Relaxed structures: Pnma NiGe(001) on I4/mcm TiSb2(110)

3 cells of NiGe(001) on 2 of TiSb2(110), with [100] along [1-1-1]; the film is strained by +4.9% and −4.7% in the plane and +0.1% along its normal. The learned potential PET-MAD placed the film on the substrate, for up to three pairs of terminations. DFT then relaxed up to 6 Å on each side of the interface, with the rest of the substrate held and the rest of the film rigid, and the same atoms of each slab alone.

The interface (24 Ge, 24 Ni, 24 Sb and 12 Ti atoms), relaxed in r2SCAN+rVV10:
84
Lattice="5.5371 0 0 0.5059 9.8653 0 0 0 38.4" pbc="T T F"
Sb 4.809 0.448 6.974
Sb 2.224 2.032 6.977
Sb 2.294 5.381 6.974
Sb 5.246 6.965 6.977
Sb 5.043 3.709 8.266
Sb 2.528 8.642 8.266
Ti 0.753 1.233 9.352
Ti 2.268 3.698 9.352
Ti 3.775 6.166 9.352
Ti 5.289 8.631 9.352
Sb 3.525 1.234 10.193
Sb 1.009 6.167 10.193
Sb 0.721 2.95 11.68
Sb 3.812 4.449 11.68
Sb 3.742 7.883 11.68
Sb 1.296 9.381 11.68
Sb 3.524 1.233 13.114
Sb 1.008 6.166 13.114
Ti 0.755 1.233 14.041
Ti 2.266 3.7 14.041
Ti 3.777 6.166 14.041
Ti 5.288 8.632 14.041
Sb 2.521 8.631 14.926
Sb 5.047 3.714 14.99
Sb 4.74 0.476 16.375
Sb 2.305 1.964 16.357
Sb 2.238 5.445 16.377
Sb 5.297 6.904 16.411
Sb 2.505 8.608 17.828
Sb 5.022 3.685 17.939
Ti 2.244 3.724 18.645
Ti 0.792 1.278 18.668
Ti 3.776 6.128 18.846
Ti 5.239 8.671 18.763
Sb 1.018 6.199 19.72
Sb 3.523 1.296 19.789
Ge 1.44 9.496 20.564
Ge 3.428 4.23 20.914
Ge 3.709 7.764 20.907
Ni 4.913 2.448 21.603
Ni 4.976 5.802 21.643
Ni 4.99 9.47 21.742
Ni 2.228 2.409 21.996
Ni 2.322 6.077 22.122
Ni 2.435 8.935 22.514
Ge 0.723 4.129 22.652
Ge 0.571 7.514 22.925
Ge 0.461 0.971 22.979
Ge 3.82 2.551 23.74
Ge 3.989 5.827 23.803
Ge 4.218 9.151 23.973
Ni 2.116 0.898 24.537
Ni 2.235 4.229 24.462
Ni 2.379 7.441 24.551
Ni 4.972 4.162 25.146
Ni 4.854 0.998 25.232
Ni 5.17 7.431 25.222
Ge 1.091 2.596 25.827
Ge 1.229 5.809 25.845
Ge 1.391 9.131 25.844
Ge 3.104 0.899 26.768
Ge 3.272 4.187 26.768
Ge 3.441 7.476 26.768
Ni 4.88 2.556 27.423
Ni 5.048 5.845 27.423
Ni 5.217 9.133 27.423
Ni 2.143 2.553 28.107
Ni 2.311 5.841 28.107
Ni 2.48 9.13 28.107
Ge 0.364 0.906 28.709
Ge 0.533 4.195 28.709
Ge 0.701 7.483 28.709
Ge 3.839 2.547 29.735
Ge 4.007 5.836 29.735
Ge 4.176 9.124 29.735
Ni 2.082 0.901 30.263
Ni 2.25 4.189 30.263
Ni 2.419 7.478 30.263
Ni 4.942 0.897 30.91
Ni 5.111 4.186 30.91
Ni 5.279 7.474 30.91
Ge 1.056 2.531 31.494
Ge 1.224 5.819 31.494
Ge 1.393 9.107 31.494

The strained slab of Pnma NiGe(001) alone (24 Ge and 24 Ni atoms), relaxed in r2SCAN+rVV10:
48
Lattice="5.5371 0 0 0.5059 9.8653 0 0 0 24" pbc="T T F"
Ge 3.15 0.951 6.589
Ge 3.545 7.559 6.843
Ge 3.213 4.121 6.855
Ni 4.792 2.526 7.473
Ni 4.911 5.768 7.464
Ni 5.149 9.242 7.463
Ni 2.501 9.247 8.049
Ni 2.136 2.366 8.113
Ni 2.325 5.883 8.072
Ge 0.621 4.158 8.531
Ge 0.698 7.497 8.541
Ge 0.336 0.91 8.709
Ge 4.014 5.83 9.633
Ge 4.182 9.124 9.633
Ge 3.85 2.543 9.654
Ni 2.386 7.482 10.242
Ni 2.068 0.88 10.306
Ni 2.226 4.181 10.258
Ni 5.191 7.469 10.944
Ni 4.865 0.894 10.981
Ni 5.028 4.204 10.958
Ge 1.088 2.56 11.611
Ge 1.259 5.842 11.596
Ge 1.424 9.105 11.616
Ge 3.118 0.898 12.526
Ge 3.286 4.186 12.526
Ge 3.455 7.475 12.526
Ni 4.894 2.555 13.18
Ni 5.062 5.844 13.18
Ni 5.231 9.132 13.18
Ni 2.156 2.552 13.864
Ni 2.325 5.84 13.864
Ni 2.494 9.129 13.864
Ge 0.378 0.905 14.466
Ge 0.546 4.194 14.466
Ge 0.715 7.482 14.466
Ge 3.853 2.547 15.492
Ge 4.021 5.835 15.492
Ge 4.19 9.124 15.492
Ni 2.095 0.9 16.02
Ni 2.264 4.189 16.02
Ni 2.433 7.477 16.02
Ni 4.956 0.896 16.667
Ni 5.124 4.185 16.667
Ni 5.293 7.473 16.667
Ge 1.069 2.53 17.252
Ge 1.238 5.818 17.252
Ge 1.407 9.107 17.252

The interface (24 Ge, 24 Ni, 24 Sb and 12 Ti atoms), relaxed in r2SCAN+rVV10:
84
Lattice="5.5371 0 0 0.5059 9.8653 0 0 0 38.4" pbc="T T F"
Sb 3.518 1.229 6.637
Sb 1.003 6.162 6.637
Ti 0.752 1.236 7.668
Ti 2.267 3.7 7.665
Ti 3.774 6.169 7.668
Ti 5.288 8.633 7.665
Sb 5.036 3.705 8.167
Sb 2.521 8.638 8.167
Sb 4.738 0.496 9.936
Sb 2.312 1.982 9.935
Sb 2.222 5.428 9.936
Sb 5.333 6.915 9.935
Sb 5.036 3.702 11.315
Sb 2.52 8.635 11.315
Ti 0.755 1.233 12.258
Ti 2.266 3.7 12.258
Ti 3.777 6.166 12.258
Ti 5.288 8.632 12.258
Sb 3.524 1.233 13.184
Sb 1.008 6.166 13.184
Sb 0.704 2.941 14.593
Sb 3.82 4.458 14.591
Sb 3.753 7.89 14.637
Sb 1.294 9.361 14.643
Sb 3.529 1.198 16.07
Sb 1.001 6.181 16.07
Ti 2.252 3.705 16.862
Ti 0.747 1.227 16.974
Ti 3.776 6.171 16.972
Ti 5.312 8.621 17.058
Sb 4.991 3.687 17.973
Sb 2.586 8.623 18.156
Sb 2.366 2.026 19.054
Sb 2.105 5.342 19.088
Sb 4.835 0.493 19.359
Sb 5.269 6.901 19.358
Ge 3.076 8.621 21.012
Ge 3.087 5.334 21.499
Ge 2.762 2.033 21.619
Ni 4.697 7.077 21.833
Ni 4.378 0.349 21.87
Ni 4.566 3.638 22.092
Ni 2.106 7.111 22.627
Ni 1.734 0.179 22.651
Ni 1.855 3.743 22.831
Ge 0.199 1.948 23.134
Ge 0.309 5.433 23.117
Ge 5.947 8.605 23.206
Ge 3.474 0.366 24.179
Ge 3.818 7.008 24.165
Ge 3.627 3.694 24.278
Ni 1.836 1.983 24.846
Ni 2.005 5.388 24.836
Ni 2.17 8.593 24.842
Ni 4.641 2.008 25.498
Ni 4.82 5.36 25.492
Ni 4.986 8.611 25.527
Ge 0.88 3.695 26.136
Ge 0.709 0.386 26.184
Ge 1.049 6.986 26.201
Ge 2.907 2.036 27.087
Ge 3.075 5.324 27.087
Ge 3.244 8.613 27.087
Ni 4.514 0.405 27.741
Ni 4.683 3.693 27.741
Ni 4.851 6.981 27.741
Ni 1.777 0.401 28.425
Ni 1.946 3.69 28.425
Ni 2.114 6.978 28.425
Ge 0.167 2.043 29.027
Ge 0.336 5.332 29.027
Ge 0.504 8.62 29.027
Ge 3.473 0.396 30.054
Ge 3.642 3.684 30.054
Ge 3.811 6.973 30.054
Ni 1.885 2.038 30.581
Ni 2.053 5.326 30.581
Ni 2.222 8.615 30.581
Ni 4.745 2.034 31.228
Ni 4.914 5.323 31.228
Ni 5.082 8.611 31.228
Ge 0.69 0.379 31.813
Ge 0.859 3.668 31.813
Ge 1.027 6.956 31.813
